Relaxed point defects in CaGeO3 (P-1)

Each is one defect in a periodic cell, named by the atoms that it adds and removes. Nearby atoms may have rearranged, and its site needn't be the most stable one. Unless it was free, the lattice is the bulk crystal's, which may come from another functional.

Fe in place of one Ge atom (Ca12FeGe11O36, charge -2, atomic moments summing to 3.8 μB), loosely relaxed in r2SCAN:
60
Lattice="-0.6612 5.6503 7.8797 6.6545 -1.8934 7.8672 7.2855 7.5425 -0.0241" pbc="T T T"
O 5.117 5.624 0.749
O 7.401 7.371 1.443
O 2.909 4.407 2.095
O 1.737 1.906 2.193
Ca 5.124 3.883 2.218
Ge 1.449 0.195 2.538
O 5.279 1.884 3.601
O 5.36 5.732 3.694
O 8.634 7.456 4.212
O 1.083 3.752 4.307
Ge 5.206 2.058 5.323
Ge 5.21 9.586 5.283
Ge 5.209 5.479 5.385
Ca 8.694 5.596 5.646
Ca 1.393 5.65 5.558
Ca 8.682 9.393 5.552
O 5.011 3.757 5.777
O 3.684 1.408 6.022
O 11.001 6.147 6.027
O 3.674 6.066 6.116
O 6.538 1.571 6.337
O 6.537 5.911 6.433
O 6.541 9.214 6.357
O 8.632 3.703 6.978
Ge 3.409 7.545 7.132
Ge 10.712 7.547 7.126
O 8.972 7.582 7.134
O 1.537 3.736 7.212
Ca 6.439 11.3 7.746
Ca 6.526 3.753 7.787
Ca 6.874 -0.002 8.022
Ca 6.844 7.539 8.036
Fe 9.956 3.707 8.272
O 4.471 7.563 8.511
O 11.792 7.588 8.488
Ge 2.584 3.766 8.601
O 4.325 3.752 8.617
O 6.718 9.629 9.334
O 6.721 2.035 9.382
O 6.717 5.471 9.362
O 9.612 5.24 9.596
O 2.298 5.187 9.676
O 9.587 9.91 9.691
Ca 11.8 5.559 10.045
O 8.296 7.544 10.033
Ca 4.596 1.874 10.167
Ca 4.595 5.669 10.15
Ge 8.154 5.777 10.364
Ge 8.061 9.247 10.378
Ge 8.099 1.743 10.458
O 12.01 7.474 11.438
O 4.671 3.824 11.529
O 7.912 5.579 12.079
O 7.951 9.496 12.081
Ge 11.839 11.106 13.206
Ca 8.037 7.557 13.433
O 11.509 9.391 13.533
O 10.357 6.96 13.784
O 5.905 3.923 14.283
O 8.323 5.644 14.999

Fe in place of one Ge atom (Ca12FeGe11O36, atomic moments summing to 3.8 μB), relaxed in r2SCAN:
60
Lattice="-0.6612 5.6503 7.8797 6.6545 -1.8934 7.8672 7.2855 7.5425 -0.0241" pbc="T T T"
O 4.978 5.643 0.79
O 7.357 7.357 1.451
O 2.949 4.256 1.766
O 1.73 1.893 2.11
Ca 5.178 3.775 2.296
Ge 1.438 0.191 2.507
O 5.352 1.847 3.611
O 5.27 5.714 3.658
O 1.347 3.804 4.216
O 8.614 7.49 4.185
Ge 5.221 2.052 5.327
Ge 5.201 9.606 5.34
Ge 5.183 5.462 5.36
Ca 8.723 9.42 5.542
Ca 1.415 5.646 5.57
Ca 8.689 5.671 5.571
O 4.916 3.747 5.738
O 3.718 1.351 6.001
O 3.683 6.091 6.115
O 10.98 6.087 6.1
O 6.579 1.655 6.354
O 6.545 5.851 6.391
O 6.569 9.228 6.363
Ge 10.709 7.537 7.14
O 8.967 7.574 7.112
O 1.504 3.73 7.212
O 8.725 3.731 7.21
Ge 3.405 7.531 7.162
Ca 6.425 3.756 7.756
Ca 6.461 11.305 7.751
Ca 6.851 -0.005 7.985
Ca 6.832 7.547 7.983
Fe 9.918 3.766 8.467
O 4.468 7.564 8.538
O 11.774 7.574 8.515
O 4.297 3.737 8.615
Ge 2.556 3.762 8.599
O 6.723 5.469 9.325
O 6.713 2.074 9.364
O 6.687 9.624 9.372
O 9.621 5.256 9.504
O 2.283 5.2 9.648
O 9.548 9.946 9.732
O 8.368 7.557 9.994
Ca 11.845 5.661 10.147
Ca 4.561 1.886 10.165
Ca 4.574 5.642 10.156
Ge 8.125 5.825 10.316
Ge 8.108 1.709 10.36
Ge 8.045 9.245 10.41
O 11.974 7.52 11.49
O 4.641 3.803 11.551
O 8.045 5.556 12.021
O 7.921 9.446 12.128
Ge 11.825 11.107 13.23
Ca 8.058 7.479 13.409
O 11.54 9.401 13.649
O 10.352 7.015 13.889
O 5.914 3.941 14.274
O 8.317 5.655 14.983

Fe in place of one Ge atom (Ca12FeGe11O36, charge -4, atomic moments summing to 3.8 μB), loosely relaxed in r2SCAN:
60
Lattice="-0.6612 5.6503 7.8797 6.6545 -1.8934 7.8672 7.2855 7.5425 -0.0241" pbc="T T T"
O 5.125 5.728 0.857
O 7.383 7.416 1.441
O 2.95 4.391 2.109
O 1.843 1.875 2.319
Ca 5.156 3.884 2.253
Ge 1.412 0.174 2.573
Ge 1.499 3.618 2.649
O 5.263 1.894 3.656
O 5.425 5.74 3.746
O 8.601 7.384 4.24
O 1.241 3.827 4.372
Ge 5.151 2.107 5.367
Ge 5.165 5.542 5.444
Ca 8.503 9.356 5.489
Ca 8.694 5.548 5.669
Ca 1.51 5.724 5.703
O 4.862 3.803 5.794
O 3.617 1.411 6.018
O 10.997 6.142 6.055
O 3.736 6.289 6.154
O 6.36 9.111 6.327
O 6.506 1.642 6.369
O 6.571 5.806 6.468
O 8.679 3.664 6.986
O 8.924 7.571 7.147
Ge 10.668 7.561 7.133
Ge 3.489 7.966 7.229
O 1.5 3.693 7.262
Ca 6.373 11.29 7.723
Ca 6.546 3.717 7.769
Ca 6.915 0.016 8.019
Ca 6.713 7.495 8.033
Fe 9.983 3.711 8.308
O 11.751 7.614 8.495
Ge 2.564 3.69 8.64
O 4.307 3.704 8.639
O 4.455 7.451 8.709
O 6.741 9.688 9.321
O 6.802 2.019 9.398
O 6.691 5.346 9.373
O 9.588 5.261 9.648
O 9.613 9.769 9.67
O 2.243 5.05 9.779
O 8.033 7.494 10.036
Ca 4.673 1.852 10.186
Ca 4.559 5.674 10.161
Ca 11.769 5.656 10.203
Ge 8.094 5.727 10.4
Ge 8.05 9.21 10.374
O 12.791 7.637 11.402
O 4.618 3.792 11.543
O 7.744 5.507 12.092
O 7.928 9.497 12.068
O 10.291 7.1 12.299
Ge 11.836 7.653 12.906
Ge 11.834 11.075 13.223
Ca 8.184 7.491 13.387
O 11.557 9.349 13.543
O 5.9 3.926 14.291
O 8.333 5.64 15.059

Fe in place of one Ge atom (Ca12FeGe11O36, charge -3, atomic moments summing to 2.9 μB), loosely relaxed in r2SCAN:
60
Lattice="-0.6612 5.6503 7.8797 6.6545 -1.8934 7.8672 7.2855 7.5425 -0.0241" pbc="T T T"
O 5.08 5.52 0.879
O 7.36 7.377 1.465
O 1.763 1.878 2.233
O 2.933 4.428 2.33
Ge 1.441 0.155 2.538
Ca 5.216 3.91 2.501
Ge 1.439 3.61 2.654
O 5.081 1.743 3.589
O 5.34 5.888 3.784
O 8.653 7.409 4.215
O 0.961 3.739 4.334
Ge 5.193 1.98 5.302
O 5.605 3.69 5.49
Ge 5.146 5.476 5.465
Ca 8.619 9.392 5.549
Ca 1.528 5.699 5.623
Ca 8.702 5.554 5.684
O 11.04 6.25 5.99
O 3.649 1.574 6.142
O 6.51 1.287 6.202
O 3.614 5.543 6.233
O 6.489 9.283 6.353
O 6.549 5.922 6.458
O 8.666 3.532 7.025
O 8.951 7.588 7.115
Ge 10.694 7.605 7.135
O 1.453 3.657 7.224
Ge 3.162 8.597 7.607
Ca 6.547 3.757 7.744
Ca 6.403 11.28 7.766
Ca 6.901 -0.036 8.008
Ca 6.714 7.586 7.997
Fe 9.991 3.369 8.269
Ge 2.605 3.733 8.514
O 4.348 3.709 8.548
O 11.785 7.595 8.489
O 4.421 7.759 8.579
O 9.595 5.2 9.235
O 6.792 2.028 9.348
O 6.686 5.465 9.301
O 6.762 9.661 9.417
O 9.668 9.84 9.597
O 2.258 5.1 9.652
Ca 4.521 5.707 9.999
O 8.296 7.498 10
Ca 11.732 5.566 10.055
Ca 4.658 1.907 10.158
Ge 8.207 5.703 10.182
Ge 8.166 9.217 10.352
O 12.035 7.523 11.404
O 4.683 3.861 11.506
O 8.079 5.454 11.902
O 8.138 9.462 12.064
Ge 11.801 7.705 13.119
Ge 11.863 11.125 13.186
Ca 7.999 7.413 13.268
O 11.423 9.42 13.516
O 10.373 6.808 13.65
O 5.927 3.853 14.294
O 8.34 5.782 15.002

Fe in place of one Ge atom (Ca12FeGe11O36, charge -1, atomic moments summing to 4.7 μB), relaxed in r2SCAN:
60
Lattice="-0.6612 5.6503 7.8797 6.6545 -1.8934 7.8672 7.2855 7.5425 -0.0241" pbc="T T T"
O 5.019 5.63 0.723
O 7.383 7.356 1.443
O 2.915 4.309 1.972
O 1.736 1.879 2.168
Ca 5.167 3.839 2.24
Ge 1.441 0.17 2.53
O 5.311 1.873 3.591
O 5.315 5.72 3.669
O 8.621 7.455 4.207
O 1.177 3.771 4.278
Ge 5.227 2.052 5.312
Ge 5.213 9.594 5.293
Ge 5.211 5.473 5.368
Ca 1.397 5.65 5.573
Ca 8.708 5.614 5.631
Ca 8.698 9.398 5.553
O 5.016 3.752 5.757
O 3.705 1.399 6.006
O 11.001 6.134 6.048
O 3.68 6.06 6.11
O 6.565 1.594 6.336
O 6.546 5.901 6.411
O 6.553 9.231 6.358
O 8.709 3.717 7.075
Ge 3.421 7.528 7.13
O 8.982 7.577 7.132
Ge 10.724 7.556 7.122
O 1.519 3.734 7.206
Ca 6.421 11.306 7.736
Ca 6.491 3.748 7.762
Ca 6.869 -0.014 7.998
Ca 6.842 7.553 8.006
Fe 9.855 3.761 8.503
O 4.478 7.57 8.512
O 11.791 7.581 8.494
O 4.313 3.742 8.605
Ge 2.571 3.757 8.591
O 6.725 5.451 9.347
O 6.702 9.66 9.347
O 6.72 2.038 9.366
O 9.609 5.276 9.633
O 2.289 5.177 9.667
O 9.573 9.911 9.694
O 8.267 7.564 10.009
Ca 11.84 5.603 10.085
Ca 4.581 5.658 10.139
Ca 4.581 1.88 10.162
Ge 8.082 1.695 10.429
Ge 8.11 5.826 10.373
Ge 8.047 9.267 10.389
O 12.017 7.485 11.448
O 4.67 3.824 11.526
O 7.954 5.587 12.08
O 7.941 9.484 12.099
Ge 11.835 11.108 13.202
Ca 8.065 7.556 13.449
O 11.506 9.395 13.543
O 10.367 6.969 13.811
O 5.906 3.92 14.277
O 8.335 5.66 15.005

Fe in place of one Ge atom (Ca12FeGe11O36, charge +1, atomic moments summing to 2.8 μB), loosely relaxed in r2SCAN:
60
Lattice="-0.6612 5.6503 7.8797 6.6545 -1.8934 7.8672 7.2855 7.5425 -0.0241" pbc="T T T"
O 4.953 5.645 0.728
O 7.479 7.333 1.48
O 2.913 4.27 1.861
O 1.712 1.909 2.346
Ca 5.225 3.78 2.289
Fe 1.474 0.2 2.511
O 5.384 1.85 3.593
O 5.32 5.733 3.646
O 8.573 7.52 4.112
O 1.228 3.889 4.279
Ge 5.238 2.063 5.304
Ge 5.194 5.467 5.346
Ge 5.218 9.59 5.3
Ca 8.725 5.57 5.622
Ca 1.402 5.706 5.628
Ca 8.74 9.492 5.556
O 4.896 3.753 5.711
O 3.728 1.352 5.963
O 10.989 6.095 6.036
O 3.696 6.104 6.106
O 6.584 9.213 6.331
O 6.583 1.691 6.362
O 6.568 5.826 6.377
O 8.981 7.561 7.045
Ge 10.728 7.531 7.094
O 1.491 3.708 7.191
O 8.808 3.733 7.202
Ge 3.439 7.545 7.158
Ca 6.431 3.761 7.733
Ca 6.41 11.246 7.695
Ca 6.851 0.047 7.958
Ca 6.853 7.529 7.961
O 11.782 7.546 8.484
O 4.494 7.566 8.539
Ge 2.559 3.702 8.559
O 4.297 3.734 8.607
Ge 9.863 3.76 8.586
O 6.714 2.043 9.349
O 6.723 5.433 9.334
O 6.707 9.638 9.346
O 2.224 5.153 9.601
O 9.577 5.182 9.651
O 9.564 9.915 9.717
O 8.353 7.537 9.955
Ca 4.58 5.649 10.141
Ca 11.827 5.655 10.134
Ca 4.556 1.884 10.182
Ge 8.044 1.779 10.444
Ge 8.069 5.835 10.381
Ge 8.05 9.227 10.388
O 4.684 3.824 11.534
O 12.007 7.491 11.453
O 7.972 5.613 12.087
O 7.928 9.436 12.104
Ge 11.852 11.111 13.21
Ca 8.087 7.524 13.447
O 11.568 9.394 13.573
O 10.373 7.009 13.863
O 5.893 3.942 14.326
O 8.347 5.684 15.067

Fe in place of one Ge atom (Ca12FeGe11O36, charge +2, atomic moments summing to 1.9 μB), loosely relaxed in r2SCAN:
60
Lattice="-0.6612 5.6503 7.8797 6.6545 -1.8934 7.8672 7.2855 7.5425 -0.0241" pbc="T T T"
O 4.981 5.633 0.859
O 7.515 7.67 1.416
O 2.972 4.093 1.889
Fe 1.529 0.164 2.448
Ca 5.301 3.817 2.514
Ge 1.449 3.556 2.625
O 1.775 1.735 3.07
O 5.545 1.711 3.627
O 5.526 6.068 3.744
O 8.551 6.723 3.654
O 1.182 3.955 4.276
O 4.629 3.843 4.959
Ge 5.172 2.167 5.251
Ge 5.166 5.517 5.343
Ge 5.147 9.609 5.329
Ca 1.401 5.758 5.625
Ca 8.695 9.579 5.566
Ca 8.714 5.446 5.708
O 10.969 6.172 5.912
O 3.68 1.476 5.978
O 3.684 6.095 6.189
O 6.546 9.216 6.316
O 6.484 1.983 6.398
O 6.51 5.593 6.472
O 8.923 7.563 6.918
Ge 10.672 7.569 7.004
O 1.437 3.769 7.209
Ge 3.415 7.553 7.235
O 8.85 3.698 7.32
Ca 6.72 0.123 7.747
Ca 6.354 11.231 7.719
Ca 6.54 3.76 7.925
Ca 6.83 7.52 7.958
O 11.707 7.573 8.411
Ge 2.563 3.748 8.521
O 4.295 3.783 8.51
O 4.497 7.572 8.594
Ge 9.898 3.68 8.71
O 6.783 1.811 9.378
O 6.765 5.488 9.394
O 6.732 9.627 9.377
O 2.264 5.353 9.473
O 9.561 5.054 9.82
O 9.56 10.054 9.753
O 8.498 7.557 9.904
Ca 4.537 1.856 10.136
Ca 11.767 5.766 10.128
Ca 4.638 5.645 10.16
Ge 8.102 5.898 10.445
Ge 8.094 9.226 10.397
O 4.684 3.743 11.48
O 11.913 7.572 11.475
O 7.975 9.374 12.118
O 7.953 5.71 12.15
Ge 11.821 11.084 13.162
Ca 8.069 7.555 13.515
O 11.498 9.407 13.663
O 10.332 7.004 13.922
O 5.863 3.949 14.267
O 8.311 5.691 15.159

Fe in place of one Ge atom (Ca12FeGe11O36, charge +4, atomic moments summing to 3.5 μB), loosely relaxed in r2SCAN:
60
Lattice="-0.6612 5.6503 7.8797 6.6545 -1.8934 7.8672 7.2855 7.5425 -0.0241" pbc="T T T"
O 4.948 5.667 0.794
O 7.49 7.352 1.544
O 2.944 4.203 1.865
O 1.75 1.86 2.139
Ca 5.251 3.694 2.24
Fe 1.507 0.242 2.478
O 5.361 1.857 3.601
O 5.471 5.733 3.657
O 8.614 7.5 4.038
O 1.274 3.783 4.264
Ge 5.215 2.069 5.308
Ge 5.207 9.601 5.287
Ge 5.164 5.442 5.379
Ca 8.755 5.548 5.634
Ca 8.73 9.491 5.635
O 4.865 3.76 5.737
Ca 1.395 5.603 5.652
O 11 6.169 5.923
O 3.706 1.407 6.005
O 3.66 6.147 5.983
O 6.565 5.861 6.341
O 6.561 9.236 6.335
O 6.567 1.713 6.36
O 8.98 7.528 7.034
Ge 10.728 7.545 7.068
Ge 3.437 7.56 7.092
O 1.464 3.752 7.262
O 8.801 3.754 7.256
Ca 6.42 3.73 7.745
Ca 6.387 11.203 7.711
Ca 6.832 0.058 7.893
Ca 6.862 7.585 7.932
O 4.482 7.546 8.48
O 11.781 7.513 8.46
Ge 2.543 3.7 8.607
Ge 9.851 3.734 8.636
O 4.273 3.805 8.667
O 6.726 5.469 9.293
O 6.73 9.604 9.34
O 6.721 2.025 9.353
O 2.263 5.199 9.707
O 9.578 5.085 9.81
O 9.564 9.979 9.821
O 8.455 7.549 9.992
Ca 4.55 1.809 10.137
Ca 4.603 5.729 10.116
Ca 11.806 5.741 10.108
Ge 8.072 5.868 10.324
Ge 8.056 1.766 10.428
Ge 8.045 9.23 10.427
O 12.054 7.509 11.447
O 4.854 3.827 11.564
O 7.744 5.578 12.05
O 7.848 9.437 12.13
Ge 11.859 11.081 13.273
Ca 8.062 7.594 13.49
O 11.49 9.393 13.589
O 10.341 7.01 13.794
O 5.914 3.892 14.351
O 8.337 5.657 14.999

N in place of one O atom (Ca12Ge12NO35, charge +1), loosely relaxed in r2SCAN:
60
Lattice="-0.6612 5.6503 7.8797 6.6545 -1.8934 7.8672 7.2855 7.5425 -0.0241" pbc="T T T"
O 4.997 5.755 0.749
O 7.406 7.509 1.34
N 2.326 1.866 1.704
Ge 1.58 0.234 2.306
Ca 5.214 3.873 2.332
O 5.279 1.87 3.609
O 5.147 5.8 3.757
O 1.357 3.548 4.022
O 8.655 7.667 4
Ge 5.184 2.097 5.317
Ca 1.442 5.393 5.356
Ge 5.042 9.577 5.433
Ge 5.093 5.519 5.457
Ca 8.663 5.812 5.467
Ca 8.652 9.371 5.535
O 4.862 3.79 5.75
O 10.996 6.171 6.005
O 3.709 1.427 6.091
O 6.644 1.725 6.236
O 3.556 6.112 6.301
O 6.497 5.887 6.432
O 6.457 9.166 6.374
O 1.543 3.71 7.094
O 8.852 3.825 7.105
O 8.945 7.549 7.097
Ge 10.686 7.546 7.134
Ge 3.474 7.525 7.398
Ca 6.511 3.734 7.737
Ca 6.446 11.349 7.73
Ca 6.678 -0.028 7.782
O 1.751 7.513 8.081
Ca 6.863 7.531 8.051
Ge 2.644 3.613 8.448
Ge 9.911 3.933 8.488
O 11.769 7.518 8.495
O 4.38 3.665 8.566
O 4.616 7.554 8.678
O 6.763 1.877 9.222
O 6.772 5.276 9.44
O 9.63 9.65 9.407
O 6.732 9.784 9.376
O 9.628 5.415 9.506
O 9.584 2.629 9.692
O 2.304 4.893 9.659
Ca 4.615 1.811 10.141
Ge 8.218 1.59 10.158
Ca 4.581 5.573 10.197
Ca 11.915 5.686 10.18
O 7.968 7.549 10.23
Ge 8.125 9.315 10.316
Ge 8.126 5.785 10.426
O 4.65 3.683 11.506
O 11.672 7.492 11.579
O 8.169 9.663 12.014
O 8.178 5.517 12.144
Ca 8.095 7.722 13.209
Ge 11.797 11.051 13.188
O 11.446 9.388 13.714
O 5.972 3.88 14.133
O 10.182 7.015 14.127

N in place of one O atom (Ca12Ge12NO35, charge -1), loosely relaxed in r2SCAN:
60
Lattice="-0.6612 5.6503 7.8797 6.6545 -1.8934 7.8672 7.2855 7.5425 -0.0241" pbc="T T T"
O 4.97 5.665 0.74
O 7.452 7.548 1.375
O 2.909 4.349 1.911
Ca 5.189 3.784 2.302
Ge 1.52 0.256 2.541
Ge 1.451 3.504 2.631
N 2.111 1.886 2.963
O 5.582 1.859 3.582
O 5.284 5.735 3.674
O 8.456 7.084 4.068
O 0.985 4.074 4.227
Ge 5.245 2.066 5.267
Ca 8.743 9.368 5.296
Ge 5.225 9.594 5.321
Ge 5.175 5.439 5.369
O 4.751 3.731 5.626
Ca 8.708 5.567 5.597
Ca 1.42 5.69 5.619
O 3.764 1.254 5.858
O 10.987 6.027 6.114
O 3.701 6.132 6.134
O 6.602 9.158 6.297
O 6.578 1.765 6.364
O 6.532 5.726 6.443
O 8.976 7.568 7.044
Ge 10.714 7.527 7.078
O 1.522 3.699 7.172
O 8.824 3.734 7.239
Ge 3.437 7.566 7.189
Ca 6.477 11.357 7.741
Ca 6.472 3.702 7.812
Ca 6.806 0.032 7.918
Ca 6.869 7.539 7.938
O 4.53 7.587 8.542
O 11.755 7.601 8.471
Ge 2.57 3.727 8.564
O 4.322 3.682 8.581
Ge 9.873 3.795 8.632
O 6.784 1.896 9.335
O 6.735 5.373 9.398
O 6.702 9.72 9.38
O 2.304 5.2 9.542
O 9.622 5.274 9.638
O 9.576 9.905 9.707
O 8.24 7.558 9.914
Ca 4.538 5.675 10.14
Ca 11.957 5.654 10.133
Ca 4.612 1.884 10.163
Ge 8.093 5.852 10.397
Ge 8.053 9.257 10.393
O 4.564 3.831 11.514
O 11.915 7.504 11.467
O 8.062 5.668 12.111
O 7.99 9.373 12.121
Ge 11.833 11.116 13.191
Ca 8.093 7.541 13.495
O 11.652 9.401 13.615
O 10.375 7.05 13.92
O 5.901 4.018 14.23
O 8.35 5.718 15.113

N in place of one O atom (Ca12Ge12NO35, charge +3), loosely relaxed in r2SCAN:
60
Lattice="-0.6612 5.6503 7.8797 6.6545 -1.8934 7.8672 7.2855 7.5425 -0.0241" pbc="T T T"
O 4.987 5.611 0.924
O 7.479 7.687 1.17
O 2.947 4.081 1.841
Ca 5.318 3.806 2.524
Ge 1.427 3.563 2.603
N 1.89 1.6 2.696
O 5.265 1.652 3.653
O 1.914 1.037 3.755
O 5.758 5.971 3.774
O 1.137 3.812 4.277
O 4.572 3.864 4.98
Ge 5.054 2.186 5.281
Ge 5.223 5.482 5.341
Ca 1.391 5.668 5.511
Ca 8.66 5.515 5.633
O 10.937 6.281 5.789
Ca 8.57 9.663 5.833
O 3.694 6.148 6.058
O 3.603 1.576 6.169
O 6.483 1.998 6.297
O 6.397 9.2 6.416
O 6.503 5.572 6.533
O 8.837 7.538 6.898
Ge 10.582 7.553 7.017
O 8.891 3.767 7.306
O 1.467 3.986 7.326
Ge 3.505 7.436 7.273
Ca 6.43 0.101 7.586
O 1.705 7.13 7.64
Ca 6.308 11.3 7.778
Ca 6.6 3.705 7.925
Ca 6.808 7.437 8.037
O 4.444 3.569 8.445
O 11.605 7.437 8.423
Ge 2.727 3.616 8.504
Ge 9.909 3.711 8.72
O 4.502 7.408 8.669
Ge 1.234 6.052 9.02
O 6.78 1.678 9.319
O 6.74 9.612 9.349
O 6.817 5.318 9.507
O 9.632 9.73 9.46
O 2.454 4.996 9.667
O 8.375 7.481 9.925
O 9.622 4.998 9.952
Ca 11.825 9.226 10.113
Ca 11.918 5.695 10.182
Ca 4.689 5.493 10.253
Ge 8.14 9.201 10.306
Ge 8.141 5.828 10.527
O 4.63 3.542 11.438
O 11.688 7.472 11.61
O 8.107 9.498 12.014
O 7.974 5.742 12.252
Ge 11.736 11.018 13.123
Ge 11.637 7.709 13.321
Ca 8.042 7.724 13.403
O 11.328 9.404 13.771
O 5.848 3.915 14.12
O 10.152 7.031 14.167

N in place of one O atom (Ca12Ge12NO35, atomic moments summing to 0.7 μB), loosely relaxed in r2SCAN:
60
Lattice="-0.6612 5.6503 7.8797 6.6545 -1.8934 7.8672 7.2855 7.5425 -0.0241" pbc="T T T"
O 4.981 5.666 0.744
O 7.45 7.544 1.386
O 2.922 4.359 1.893
Ca 5.216 3.793 2.312
Ge 1.522 0.21 2.513
Ge 1.462 3.574 2.589
N 2.231 1.903 2.763
O 5.555 1.848 3.586
O 5.327 5.741 3.679
O 8.479 7.361 4.149
O 1.075 3.899 4.259
Ge 5.239 2.071 5.273
Ge 5.224 9.581 5.339
Ge 5.162 5.438 5.369
Ca 8.745 9.402 5.474
O 4.717 3.732 5.607
Ca 8.677 5.622 5.578
Ca 1.413 5.666 5.611
O 3.763 1.259 5.886
O 10.964 6.028 6.096
O 3.681 6.121 6.128
O 6.592 9.173 6.346
O 6.583 1.785 6.361
O 6.521 5.731 6.442
Ge 10.713 7.512 7.088
O 8.973 7.573 7.075
O 1.525 3.702 7.185
O 8.828 3.754 7.222
Ge 3.431 7.55 7.193
O 1.685 7.589 7.276
Ca 6.458 11.335 7.739
Ca 6.476 3.718 7.798
Ca 6.777 0.028 7.869
Ca 6.853 7.522 7.973
O 11.761 7.576 8.476
Ge 2.587 3.716 8.565
O 4.332 3.689 8.584
Ge 9.89 3.815 8.601
O 4.507 7.566 8.56
O 6.775 1.892 9.341
O 6.754 5.374 9.396
O 6.71 9.701 9.378
O 2.315 5.171 9.589
O 9.631 5.26 9.648
O 9.58 9.901 9.7
O 8.274 7.55 9.95
Ca 11.937 5.659 10.147
Ca 4.587 1.858 10.165
Ca 4.579 5.646 10.157
Ge 8.107 5.842 10.408
Ge 8.061 9.251 10.395
O 4.588 3.792 11.515
O 11.946 7.499 11.486
O 8.049 5.633 12.119
O 7.985 9.427 12.117
Ge 11.812 11.093 13.194
Ca 8.099 7.554 13.478
O 11.629 9.386 13.634
O 10.369 7.031 13.924
O 5.895 3.993 14.221

N in place of one O atom (Ca12Ge12NO35, charge +2, atomic moments summing to 0.7 μB), loosely relaxed in r2SCAN:
60
Lattice="-0.6612 5.6503 7.8797 6.6545 -1.8934 7.8672 7.2855 7.5425 -0.0241" pbc="T T T"
O 4.997 5.631 0.9
O 7.488 7.631 1.129
Ge 1.872 0.522 1.292
O 2.94 4.15 1.845
Ca 5.284 3.799 2.508
Ge 1.454 3.49 2.607
N 1.996 1.668 2.729
O 5.369 1.655 3.669
O 1.938 1.01 3.83
O 5.707 5.96 3.787
O 1.076 3.852 4.251
O 4.561 3.842 4.992
Ge 5.076 2.168 5.292
Ge 5.198 5.469 5.363
Ca 1.382 5.637 5.535
Ca 8.641 5.557 5.616
Ca 8.568 9.601 5.733
O 10.923 6.251 5.822
O 3.679 6.134 6.099
O 3.645 1.555 6.201
O 6.507 2.002 6.313
O 6.387 9.151 6.399
O 6.491 5.566 6.542
O 8.844 7.526 6.938
Ge 10.589 7.543 7.038
O 1.482 3.846 7.212
O 8.897 3.799 7.286
Ge 3.466 7.442 7.295
Ca 6.453 0.087 7.598
O 1.685 7.134 7.662
Ca 6.352 11.301 7.759
Ca 6.611 3.691 7.959
Ca 6.8 7.445 8.052
Ge 2.704 3.606 8.441
O 4.433 3.573 8.433
O 11.621 7.429 8.438
Ge 9.915 3.743 8.708
O 4.495 7.434 8.673
O 6.799 1.677 9.309
O 6.726 9.626 9.359
O 6.798 5.324 9.53
O 9.632 9.739 9.459
O 2.433 4.996 9.572
O 9.637 5.073 9.898
O 8.328 7.497 9.96
Ca 4.558 1.697 10.125
Ca 4.637 5.501 10.243
Ca 11.969 5.69 10.167
Ge 8.138 9.228 10.305
Ge 8.14 5.828 10.535
O 4.568 3.554 11.43
O 11.665 7.467 11.598
O 8.11 9.528 12.015
O 8.013 5.728 12.262
Ge 11.721 11.014 13.118
Ge 11.633 7.688 13.314
Ca 8.043 7.735 13.391
O 11.357 9.388 13.761
O 5.835 3.934 14.092
O 10.142 7.025 14.163

Al in place of one Ge atom (AlCa12Ge11O36, charge +1, atomic moments summing to 1.7 μB), loosely relaxed in r2SCAN:
60
Lattice="-0.6612 5.6503 7.8797 6.6545 -1.8934 7.8672 7.2855 7.5425 -0.0241" pbc="T T T"
O 4.995 5.65 0.901
O 7.344 7.62 1.32
O 3.01 4.052 1.871
Ca 5.295 3.681 2.368
Al 1.536 3.382 2.515
Ge 8.629 7.663 2.496
O 1.809 1.735 3.064
O 5.499 1.676 3.62
O 5.809 6.217 3.809
O 8.116 6.942 4.04
O 1.102 4.046 4.121
O 4.755 3.924 4.838
Ge 5.166 2.208 5.229
Ge 5.294 5.542 5.366
Ca 8.586 9.441 5.435
Ca 1.425 5.772 5.646
Ca 8.765 5.453 5.67
O 11.007 6.295 5.795
O 3.639 1.596 5.96
O 3.766 6.19 6.046
O 6.494 9.206 6.322
O 6.459 1.99 6.391
O 6.578 5.563 6.535
O 8.942 7.578 6.916
Ge 10.686 7.648 6.947
O 1.469 3.77 7.134
Ge 3.443 7.575 7.191
O 8.876 3.71 7.348
O 1.69 7.535 7.276
Ca 6.732 0.068 7.811
Ca 6.394 11.339 7.769
Ca 6.558 3.708 7.997
Ca 6.87 7.506 7.965
O 11.7 7.595 8.359
Ge 2.532 3.766 8.524
O 4.279 3.797 8.454
O 4.524 7.54 8.549
Ge 9.905 3.638 8.76
O 6.805 1.8 9.404
O 6.734 5.462 9.439
O 6.76 9.61 9.373
O 9.601 9.903 9.604
O 2.196 5.15 9.661
O 9.572 5.007 9.901
O 8.468 7.496 9.884
Ca 4.579 1.85 10.062
Ca 4.537 5.606 10.12
Ca 11.811 5.83 10.052
Ge 8.146 9.184 10.363
Ge 8.089 5.851 10.474
O 4.714 3.699 11.422
O 11.833 7.611 11.489
O 8.071 9.351 12.088
O 7.956 5.729 12.188
Ge 4.562 3.583 13.133
Ge 11.767 7.78 13.211
Ca 8.038 7.581 13.538
O 11.521 9.476 13.705
O 10.295 7.102 13.972
O 5.899 4.019 14.174
